Relaxed crystal structures

BaRhO3 (Pm-3m), relaxed in r2SCAN:
{"group": "Pm-3m", "cell": {"a": 4.021}, "sites": [["Ba", "1a", 0, 0, 0], ["Rh", "1b", 0.5, 0.5, 0.5], ["O", "3c", 0, 0.5, 0.5]]}

BaRhO3 (Pm-3m), relaxed in PBEsol:
{"group": "Pm-3m", "cell": {"a": 3.989}, "sites": [["Ba", "1a", 0, 0, 0], ["Rh", "1b", 0.5, 0.5, 0.5], ["O", "3c", 0, 0.5, 0.5]]}

BaRhO3 (Cmcm), relaxed in r2SCAN:
{"group": "Cmcm", "cell": {"a": 3.245, "b": 10.72, "c": 7.66}, "sites": [["Ba", "4c", 0, 0.2495, 0.25], ["Rh", "4a", 0, 0, 0], ["O", "4c", 0, 0.9474, 0.25], ["O", "8f", 0, 0.6138, 0.0406]]}

BaRhO3 (Imma), no spin, relaxed in r2SCAN:
{"group": "Imma", "cell": {"a": 5.655, "b": 8.013, "c": 5.709}, "sites": [["Ba", "4e", 0, 0.25, 0.5004], ["Rh", "4a", 0, 0, 0], ["O", "4e", 0, 0.25, 0.0404], ["O", "8g", 0.25, 0.5221, 0.25]]}

BaRhO3 (R-3c), relaxed in r2SCAN:
{"group": "R-3c", "cell": {"a": 5.706, "c": 13.823}, "sites": [["Ba", "6a", 0, 0, 0.25], ["Rh", "6b", 0, 0, 0], ["O", "18e", 0.5363, 0, 0.25]]}
